Relaxed structures from a DFT study of the reaction O-SiH(NMe2)2* + H2O → O-SiH(NMe2)(OH)* + HNMe2 (co-reactant's ligand exchange; following O-H* + SiH(NMe2)3 → O-SiH(NMe2)2* + HNMe2; the grafted Si is bonded to one O of the surface) on amorphous SiO2 with 4.1 OH per nm²

They can include metastable forms and reference structures, such as a clean host or a free molecule. Learned potentials proposed many of the starting structures, and made any amorphous part.

A slab (C4H26N2O61Si30), relaxed in r2SCAN+rVV10 with the first 34 atoms held:
123
Lattice="12.0481 0 0 -0.1842 12.0409 0 0 0 27.5" pbc="T T F"
H 6.495 8.504 6
H 1.397 2.37 6.221
H 5.891 4.253 6.189
H 11.44 11.547 6.236
O 0.269 11.59 6.618
O 0.771 2.226 6.933
O 8.161 3.645 7.092
H 10.634 4.226 7.212
Si 6.606 3.958 7.436
Si 6.571 8.685 7.449
Si 0.771 0.764 7.654
O 7.192 10.182 7.744
H 2.94 4.14 7.884
Si 9.444 3.98 8.027
O 5.941 2.668 8.148
O 7.549 7.546 8.092
O 5.076 8.57 8.086
O 2.237 0.405 8.21
O 6.488 5.182 8.481
O 9.145 0.083 8.704
O 11.695 0.874 8.784
O 9.067 5.368 8.81
O 3.884 10.753 8.875
O 9.703 2.679 8.951
Si 7.654 6.183 8.968
Si 7.948 10.878 9
Si 3.326 0.06 9.346
Si 10.2 1.178 9.301
Si 4.285 9.267 9.312
O 8.806 9.659 9.647
O 2.968 8.441 9.835
O 6.863 11.426 10.101
O 5.329 9.28 10.562
O 2.308 11.819 10.685
Si 3.02 4.302 9.325
O 3.031 5.898 9.453
O 4.469 1.164 9.658
Si 5.364 2.513 9.669
O 4.382 3.745 9.989
O 1.8 3.612 10.14
O 7.318 6.419 10.536
Si 2.854 7.02 10.57
O 6.516 2.615 10.818
O 10.349 1.105 10.9
Si 9.192 9.474 11.217
O 1.404 6.775 11.263
O 11.718 3.304 11.518
O 10.674 10.003 11.522
Si 1.287 3.322 11.648
O 4.128 7.035 11.585
O 9.003 7.956 11.706
Si 7.105 11.482 11.717
O 9.02 3.193 11.757
Si 10.438 2.394 11.883
Si 4.957 8.408 11.915
O 7.966 0.857 12.041
Si 7.6 2.426 12.014
Si 7.655 7.087 11.963
Si 1.999 0.29 12.129
O 8.178 10.357 12.099
O 1.934 1.922 12.185
O 0.324 11.789 12.353
O 6.402 7.994 12.493
O 1.692 4.567 12.641
Si 1.172 6.116 12.732
Si 11.428 10.586 12.821
O 5.872 11.316 12.754
O 3.964 9.267 12.854
O 7.947 6.058 13.171
O 11.711 6.126 13.335
O 2.73 11.627 13.267
O 10.716 1.868 13.373
O 0.192 9.318 13.411
O 7.131 2.745 13.53
O 1.956 7.174 13.698
O 10.424 11.272 13.927
Si 3.346 10.285 13.954
Si 1.157 8.434 14.379
Si 5.955 11.258 14.412
Si 10.325 0.763 14.475
Si 8.254 6.463 14.726
H 1.445 2.039 14.812
O 9.73 7.181 14.767
O 8.787 0.987 14.86
Si 7.396 1.859 14.895
Si 11.207 6.526 14.851
O 2.268 9.487 14.883
O 7.052 10.182 14.871
O 4.524 10.729 14.937
O 6.272 0.706 14.997
H 6.98 8.323 15.043
O 7.154 7.427 15.38
O 0.161 7.696 15.436
H 9.947 10.131 15.441
H 7.887 10.298 15.391
O 8.366 5.121 15.639
O 11.27 1.031 15.752
O 11.075 5.24 15.803
H 9.299 4.945 15.882
Si 0.692 1.688 16.034
H 11.67 4.422 16.015
H 7.554 3.725 16.061
O 7.292 2.789 16.186
H 2.274 4.005 16.195
H 9.325 8.97 16.207
O 9.328 9.934 16.159
H 3.424 1.389 16.388
N 0.393 3.253 16.798
N 1.568 0.554 16.936
H 3.315 11.763 16.951
C 3.006 0.685 17.112
C 1.641 3.984 17.084
H 1.406 5.015 17.361
H 1.248 10.587 17.532
H 11.769 11.482 17.579
H 10.667 2.654 17.769
C 0.793 11.557 17.763
H 2.207 3.53 17.906
C 11.595 3.179 18.001
H 3.264 1.034 18.12
H 11.347 4.189 18.335
H 0.054 2.658 18.822
H 0.95 11.754 18.831

A slab (C2H19NO61Si30), relaxed in r2SCAN+rVV10 with the first 34 atoms held:
113
Lattice="12.0481 0 0 -0.1842 12.0409 0 0 0 27.5" pbc="T T F"
H 6.495 8.504 6
H 1.397 2.37 6.221
H 5.891 4.253 6.189
H 11.44 11.547 6.236
O 0.269 11.59 6.618
O 0.771 2.226 6.933
O 8.161 3.645 7.092
H 10.634 4.226 7.212
Si 6.606 3.958 7.436
Si 6.571 8.685 7.449
Si 0.771 0.764 7.654
O 7.192 10.182 7.744
H 2.94 4.14 7.884
Si 9.444 3.98 8.027
O 5.941 2.668 8.148
O 7.549 7.546 8.092
O 5.076 8.57 8.086
O 2.237 0.405 8.21
O 6.488 5.182 8.481
O 9.145 0.083 8.704
O 11.695 0.874 8.784
O 9.067 5.368 8.81
O 3.884 10.753 8.875
O 9.703 2.679 8.951
Si 7.654 6.183 8.968
Si 7.948 10.878 9
Si 3.326 0.06 9.346
Si 10.2 1.178 9.301
Si 4.285 9.267 9.312
O 8.806 9.659 9.647
O 2.968 8.441 9.835
O 6.863 11.426 10.101
O 5.329 9.28 10.562
O 2.308 11.819 10.685
Si 3.017 4.3 9.328
O 3.019 5.896 9.459
O 4.47 1.164 9.66
Si 5.365 2.515 9.67
O 4.383 3.747 9.988
O 1.802 3.605 10.147
O 7.323 6.42 10.536
Si 2.851 7.021 10.575
O 6.521 2.617 10.818
O 10.355 1.1 10.9
Si 9.197 9.475 11.216
O 1.408 6.78 11.282
O 11.731 3.287 11.548
O 10.682 10.004 11.507
O 4.133 7.032 11.582
O 9.036 3.192 11.75
Si 1.3 3.318 11.662
O 9.004 7.961 11.711
Si 7.11 11.495 11.705
Si 10.446 2.379 11.898
Si 4.964 8.402 11.912
O 7.975 0.863 12.039
Si 7.612 2.436 12.01
Si 7.66 7.083 11.966
Si 2.012 0.285 12.139
O 8.177 10.361 12.103
O 1.954 1.918 12.192
O 0.336 11.79 12.39
O 6.411 7.999 12.489
O 1.705 4.569 12.645
O 5.867 11.338 12.729
Si 1.186 6.117 12.754
Si 11.424 10.578 12.821
O 3.977 9.265 12.852
O 7.946 6.054 13.17
O 2.768 11.631 13.269
O 10.695 1.846 13.391
O 11.731 6.12 13.375
O 0.222 9.319 13.378
O 7.158 2.759 13.529
O 1.972 7.182 13.712
O 10.363 11.234 13.885
Si 3.373 10.284 13.955
Si 1.173 8.452 14.374
Si 5.958 11.291 14.38
Si 10.312 0.711 14.472
H 8.022 10.427 14.522
Si 8.255 6.469 14.727
O 9.721 7.194 14.742
H 1.307 2.068 14.755
O 8.774 0.958 14.866
Si 7.402 1.866 14.892
Si 11.206 6.586 14.865
O 2.286 9.504 14.882
O 7.133 10.27 14.861
O 4.573 10.695 14.94
O 6.246 0.738 14.961
H 7.041 8.345 15.127
O 7.127 7.41 15.366
O 0.165 7.749 15.436
O 8.37 5.119 15.63
O 11.287 0.911 15.742
H 9.289 4.965 15.921
O 11.078 5.331 15.876
Si 0.663 1.667 16.017
H 11.723 4.615 16.049
H 7.558 3.723 16.067
O 7.301 2.786 16.189
H 3.256 1.942 16.746
O 0.387 3.152 16.715
H 3.678 0.237 16.917
N 1.608 0.647 16.968
H 1.682 10.619 17.236
C 2.987 1.015 17.257
H 0 11.175 17.254
C 1.015 11.426 17.557
H 0.179 3.142 17.654
H 3.143 1.167 18.332
H 1.046 11.472 18.652

A slab (C2H19NO61Si30), relaxed in r2SCAN+rVV10 with the first 34 atoms held:
113
Lattice="12.0481 0 0 -0.1842 12.0409 0 0 0 27.5" pbc="T T F"
H 6.495 8.504 6
H 1.397 2.37 6.221
H 5.891 4.253 6.189
H 11.44 11.547 6.236
O 0.269 11.59 6.618
O 0.771 2.226 6.933
O 8.161 3.645 7.092
H 10.634 4.226 7.212
Si 6.606 3.958 7.436
Si 6.571 8.685 7.449
Si 0.771 0.764 7.654
O 7.192 10.182 7.744
H 2.94 4.14 7.884
Si 9.444 3.98 8.027
O 5.941 2.668 8.148
O 7.549 7.546 8.092
O 5.076 8.57 8.086
O 2.237 0.405 8.21
O 6.488 5.182 8.481
O 9.145 0.083 8.704
O 11.695 0.874 8.784
O 9.067 5.368 8.81
O 3.884 10.753 8.875
O 9.703 2.679 8.951
Si 7.654 6.183 8.968
Si 7.948 10.878 9
Si 3.326 0.06 9.346
Si 10.2 1.178 9.301
Si 4.285 9.267 9.312
O 8.806 9.659 9.647
O 2.968 8.441 9.835
O 6.863 11.426 10.101
O 5.329 9.28 10.562
O 2.308 11.819 10.685
Si 3.03 4.303 9.326
O 3.038 5.899 9.445
O 4.468 1.166 9.66
Si 5.369 2.512 9.671
O 4.392 3.748 9.989
O 1.82 3.611 10.16
O 7.324 6.418 10.536
Si 2.863 7.016 10.568
O 6.524 2.613 10.817
O 10.351 1.094 10.899
Si 9.197 9.474 11.216
O 1.423 6.745 11.269
O 11.726 3.284 11.52
O 10.679 10.006 11.511
O 4.141 7.029 11.577
Si 1.291 3.311 11.658
O 9.007 7.959 11.709
Si 7.109 11.492 11.706
O 9.034 3.189 11.751
Si 10.443 2.376 11.891
Si 4.968 8.401 11.913
O 7.973 0.861 12.042
Si 7.611 2.433 12.013
Si 7.664 7.08 11.967
Si 2.011 0.276 12.143
O 8.177 10.359 12.103
O 1.936 1.917 12.228
O 0.335 11.787 12.382
O 6.415 7.997 12.488
O 1.673 4.547 12.68
Si 1.175 6.116 12.748
O 5.866 11.329 12.728
Si 11.423 10.579 12.825
O 3.976 9.256 12.853
O 7.951 6.048 13.168
O 11.711 6.143 13.339
O 2.771 11.62 13.263
O 10.715 1.846 13.379
O 0.226 9.319 13.372
O 7.153 2.762 13.528
O 1.965 7.175 13.705
O 10.375 11.244 13.895
Si 3.375 10.275 13.959
Si 1.169 8.45 14.373
Si 5.96 11.282 14.382
Si 10.324 0.725 14.472
H 8.028 10.424 14.54
H 1.275 3.262 14.65
Si 8.254 6.454 14.731
Si 11.196 6.586 14.845
O 9.711 7.196 14.752
O 8.783 0.973 14.855
Si 7.402 1.866 14.891
O 2.285 9.496 14.88
O 7.134 10.261 14.863
O 4.576 10.688 14.938
O 6.255 0.732 14.952
H 7.032 8.319 15.145
O 0.734 3.198 15.445
O 7.114 7.38 15.369
O 0.154 7.744 15.423
O 8.386 5.1 15.623
H 1.78 0.947 15.681
O 11.284 0.947 15.743
H 11.763 4.55 15.712
O 11.123 5.291 15.813
H 9.309 4.937 15.897
H 7.562 3.713 16.081
Si 0.612 1.709 16.178
O 7.292 2.779 16.192
N 0.556 1.932 17.842
H 2.489 2.767 17.808
H 10.71 1.097 18.166
C 1.685 2.55 18.516
C 11.523 1.549 18.729
H 1.396 3.493 18.992
H 2.09 1.886 19.288
H 11.128 2.423 19.259
H 11.87 0.829 19.479

A slab (C2H19NO61Si30), relaxed in r2SCAN+rVV10 with the first 34 atoms held:
113
Lattice="12.0481 0 0 -0.1842 12.0409 0 0 0 27.5" pbc="T T F"
H 6.495 8.504 6
H 1.397 2.37 6.221
H 5.891 4.253 6.189
H 11.44 11.547 6.236
O 0.269 11.59 6.618
O 0.771 2.226 6.933
O 8.161 3.645 7.092
H 10.634 4.226 7.212
Si 6.606 3.958 7.436
Si 6.571 8.685 7.449
Si 0.771 0.764 7.654
O 7.192 10.182 7.744
H 2.94 4.14 7.884
Si 9.444 3.98 8.027
O 5.941 2.668 8.148
O 7.549 7.546 8.092
O 5.076 8.57 8.086
O 2.237 0.405 8.21
O 6.488 5.182 8.481
O 9.145 0.083 8.704
O 11.695 0.874 8.784
O 9.067 5.368 8.81
O 3.884 10.753 8.875
O 9.703 2.679 8.951
Si 7.654 6.183 8.968
Si 7.948 10.878 9
Si 3.326 0.06 9.346
Si 10.2 1.178 9.301
Si 4.285 9.267 9.312
O 8.806 9.659 9.647
O 2.968 8.441 9.835
O 6.863 11.426 10.101
O 5.329 9.28 10.562
O 2.308 11.819 10.685
Si 3.027 4.301 9.327
O 3.037 5.898 9.439
O 4.468 1.166 9.66
Si 5.368 2.512 9.67
O 4.391 3.748 9.989
O 1.819 3.614 10.169
O 7.328 6.417 10.537
Si 2.865 7.014 10.563
O 6.523 2.613 10.816
O 10.352 1.097 10.899
Si 9.197 9.478 11.218
O 1.422 6.747 11.262
O 11.73 3.283 11.535
O 10.674 10.017 11.522
O 4.144 7.023 11.571
O 9.033 3.191 11.745
Si 1.296 3.31 11.671
O 9.011 7.961 11.709
Si 7.106 11.492 11.707
Si 10.442 2.378 11.893
Si 4.971 8.396 11.91
O 7.97 0.862 12.043
Si 7.611 2.435 12.011
Si 7.668 7.08 11.966
Si 2.014 0.276 12.143
O 8.173 10.359 12.104
O 1.947 1.916 12.23
O 0.338 11.789 12.39
O 6.417 7.994 12.486
O 1.686 4.554 12.683
Si 1.178 6.119 12.74
O 5.862 11.328 12.728
Si 11.419 10.588 12.837
O 3.98 9.242 12.858
O 7.957 6.051 13.17
O 2.782 11.609 13.25
O 11.713 6.144 13.329
O 10.694 1.847 13.382
O 0.214 9.322 13.386
O 7.152 2.766 13.525
O 1.964 7.18 13.698
O 10.379 11.254 13.915
Si 3.378 10.267 13.956
Si 1.166 8.449 14.373
Si 5.956 11.286 14.381
Si 10.312 0.738 14.488
H 8.031 10.453 14.57
Si 8.255 6.46 14.732
H 1.478 3.384 14.843
Si 11.2 6.577 14.836
O 9.717 7.192 14.758
O 6.239 0.739 14.945
O 8.767 0.972 14.863
Si 7.39 1.871 14.89
O 2.283 9.495 14.881
O 7.132 10.27 14.867
O 4.575 10.684 14.939
H 7.041 8.332 15.138
H 1.655 0.753 15.231
O 0.725 3.142 15.393
O 7.119 7.394 15.366
O 0.16 7.73 15.424
O 8.375 5.108 15.63
H 11.736 4.511 15.655
O 11.264 0.995 15.763
O 11.13 5.271 15.794
H 9.296 4.933 15.901
Si 0.723 1.598 16.003
H 7.542 3.721 16.079
O 7.271 2.787 16.187
N 1.166 1.637 17.625
H 1.372 11.612 17.599
H 0.891 3.694 17.929
C 1.424 0.385 18.316
C 1.05 2.784 18.506
H 2.342 0.459 18.907
H 0.602 0.113 18.988
H 1.97 2.907 19.087
H 0.216 2.672 19.209

A slab (C2H19NO61Si30), relaxed in r2SCAN+rVV10 with the first 34 atoms held:
113
Lattice="12.0481 0 0 -0.1842 12.0409 0 0 0 27.5" pbc="T T F"
H 6.495 8.504 6
H 1.397 2.37 6.221
H 5.891 4.253 6.189
H 11.44 11.547 6.236
O 0.269 11.59 6.618
O 0.771 2.226 6.933
O 8.161 3.645 7.092
H 10.634 4.226 7.212
Si 6.606 3.958 7.436
Si 6.571 8.685 7.449
Si 0.771 0.764 7.654
O 7.192 10.182 7.744
H 2.94 4.14 7.884
Si 9.444 3.98 8.027
O 5.941 2.668 8.148
O 7.549 7.546 8.092
O 5.076 8.57 8.086
O 2.237 0.405 8.21
O 6.488 5.182 8.481
O 9.145 0.083 8.704
O 11.695 0.874 8.784
O 9.067 5.368 8.81
O 3.884 10.753 8.875
O 9.703 2.679 8.951
Si 7.654 6.183 8.968
Si 7.948 10.878 9
Si 3.326 0.06 9.346
Si 10.2 1.178 9.301
Si 4.285 9.267 9.312
O 8.806 9.659 9.647
O 2.968 8.441 9.835
O 6.863 11.426 10.101
O 5.329 9.28 10.562
O 2.308 11.819 10.685
Si 3.016 4.3 9.327
O 3.018 5.896 9.459
O 4.47 1.164 9.659
Si 5.364 2.515 9.67
O 4.383 3.747 9.988
O 1.801 3.605 10.146
O 7.324 6.42 10.536
Si 2.85 7.021 10.574
O 6.521 2.617 10.817
O 10.356 1.101 10.9
Si 9.198 9.475 11.216
O 1.408 6.779 11.282
O 11.731 3.288 11.548
O 10.681 10.005 11.509
O 4.133 7.032 11.581
O 9.035 3.193 11.748
Si 1.3 3.317 11.661
O 9.005 7.962 11.711
Si 7.11 11.495 11.705
Si 10.446 2.381 11.897
Si 4.964 8.402 11.912
O 7.975 0.864 12.039
Si 7.612 2.437 12.009
Si 7.66 7.083 11.966
Si 2.012 0.284 12.139
O 8.177 10.362 12.103
O 1.954 1.917 12.191
O 0.337 11.788 12.393
O 6.41 7.998 12.489
O 1.707 4.569 12.644
O 5.867 11.337 12.728
Si 1.187 6.117 12.753
Si 11.422 10.579 12.824
O 3.976 9.265 12.851
O 7.948 6.055 13.171
O 2.769 11.631 13.268
O 10.693 1.848 13.39
O 11.732 6.118 13.375
O 0.217 9.318 13.385
O 7.156 2.76 13.527
O 1.972 7.183 13.71
O 10.362 11.238 13.888
Si 3.373 10.283 13.954
Si 1.172 8.451 14.376
Si 5.958 11.291 14.379
Si 10.31 0.716 14.473
H 8.025 10.434 14.529
H 1.307 2.057 14.745
Si 8.257 6.47 14.728
O 9.725 7.19 14.746
O 8.771 0.961 14.867
Si 7.399 1.868 14.891
Si 11.209 6.581 14.867
O 2.285 9.505 14.882
O 7.134 10.273 14.862
O 4.574 10.693 14.939
O 6.243 0.739 14.959
H 7.046 8.348 15.125
O 7.131 7.414 15.366
O 0.168 7.743 15.439
O 8.366 5.12 15.632
O 11.281 0.921 15.744
H 9.284 4.961 15.923
O 11.081 5.324 15.876
Si 0.667 1.662 16.01
H 7.551 3.725 16.066
H 11.729 4.61 16.05
O 7.294 2.788 16.187
H 3.288 1.875 16.67
O 0.408 3.149 16.712
H 3.669 0.168 16.905
N 1.611 0.628 16.947
C 2.999 0.975 17.218
H 1.643 10.602 17.26
H -0.027 11.195 17.281
C 0.996 11.43 17.57
H 0.231 3.143 17.657
H 3.166 1.164 18.286
H 1.039 11.499 18.664

A slab (C2H19NO61Si30), relaxed in r2SCAN+rVV10 with the first 34 atoms held:
113
Lattice="12.0481 0 0 -0.1842 12.0409 0 0 0 27.5" pbc="T T F"
H 6.495 8.504 6
H 1.397 2.37 6.221
H 5.891 4.253 6.189
H 11.44 11.547 6.236
O 0.269 11.59 6.618
O 0.771 2.226 6.933
O 8.161 3.645 7.092
H 10.634 4.226 7.212
Si 6.606 3.958 7.436
Si 6.571 8.685 7.449
Si 0.771 0.764 7.654
O 7.192 10.182 7.744
H 2.94 4.14 7.884
Si 9.444 3.98 8.027
O 5.941 2.668 8.148
O 7.549 7.546 8.092
O 5.076 8.57 8.086
O 2.237 0.405 8.21
O 6.488 5.182 8.481
O 9.145 0.083 8.704
O 11.695 0.874 8.784
O 9.067 5.368 8.81
O 3.884 10.753 8.875
O 9.703 2.679 8.951
Si 7.654 6.183 8.968
Si 7.948 10.878 9
Si 3.326 0.06 9.346
Si 10.2 1.178 9.301
Si 4.285 9.267 9.312
O 8.806 9.659 9.647
O 2.968 8.441 9.835
O 6.863 11.426 10.101
O 5.329 9.28 10.562
O 2.308 11.819 10.685
Si 3.011 4.295 9.33
O 2.994 5.889 9.473
O 4.471 1.167 9.663
Si 5.362 2.52 9.667
O 4.386 3.755 9.985
O 1.812 3.566 10.143
O 7.342 6.416 10.544
Si 2.837 7.023 10.582
O 6.53 2.639 10.804
O 10.357 1.091 10.9
Si 9.194 9.483 11.216
O 1.398 6.792 11.295
O 10.686 9.997 11.474
O 11.75 3.268 11.555
O 4.125 7.035 11.583
O 9.065 3.195 11.738
Si 1.318 3.303 11.667
O 9.008 7.974 11.732
Si 7.107 11.503 11.707
Si 10.466 2.365 11.901
Si 4.958 8.403 11.913
O 7.975 0.877 12.017
Si 7.634 2.45 11.976
Si 7.665 7.092 11.972
Si 2.009 0.28 12.138
O 8.173 10.371 12.101
O 1.968 1.911 12.223
O 0.324 11.798 12.34
O 6.406 7.995 12.483
O 1.728 4.566 12.623
O 5.86 11.383 12.739
Si 1.171 6.098 12.756
Si 11.457 10.556 12.776
O 3.992 9.263 12.874
O 7.957 6.086 13.2
O 0.28 9.309 13.305
O 2.736 11.603 13.271
O 10.699 1.822 13.397
O 11.71 6.086 13.357
O 7.201 2.785 13.506
O 1.952 7.144 13.738
O 10.413 11.187 13.866
Si 3.349 10.267 13.97
Si 10.344 0.651 14.443
Si 1.143 8.427 14.366
Si 5.912 11.378 14.391
O 8.762 0.835 14.777
Si 7.478 1.857 14.828
Si 8.16 6.504 14.768
Si 11.329 6.372 14.946
O 2.272 9.466 14.889
O 7.136 10.436 14.914
O 4.545 10.744 14.938
H 7.999 10.868 14.897
O 6.226 0.84 14.961
H 7.353 8.724 14.974
O 9.739 6.577 15.053
O 7.368 7.795 15.267
O 0.064 7.76 15.377
O 7.478 5.338 15.715
O 11.237 0.819 15.766
H 7.531 3.783 15.941
O 11.851 5.191 15.889
O 7.677 2.814 16.105
H 11.263 4.485 16.222
H 6.766 5.709 16.246
H 9.376 3.065 16.706
O 10.337 3.12 16.883
H 10.082 10.958 17.106
Si 11.038 1.656 17.165
H 0.33 1.986 17.674
H 8.51 11.154 17.902
C 9.587 11.345 17.997
N 10.033 0.72 18.159
H 9.952 10.77 18.857
H 8.354 1.18 19.346
C 9.445 1.281 19.362
H 9.679 2.343 19.444
H 9.818 0.778 20.262
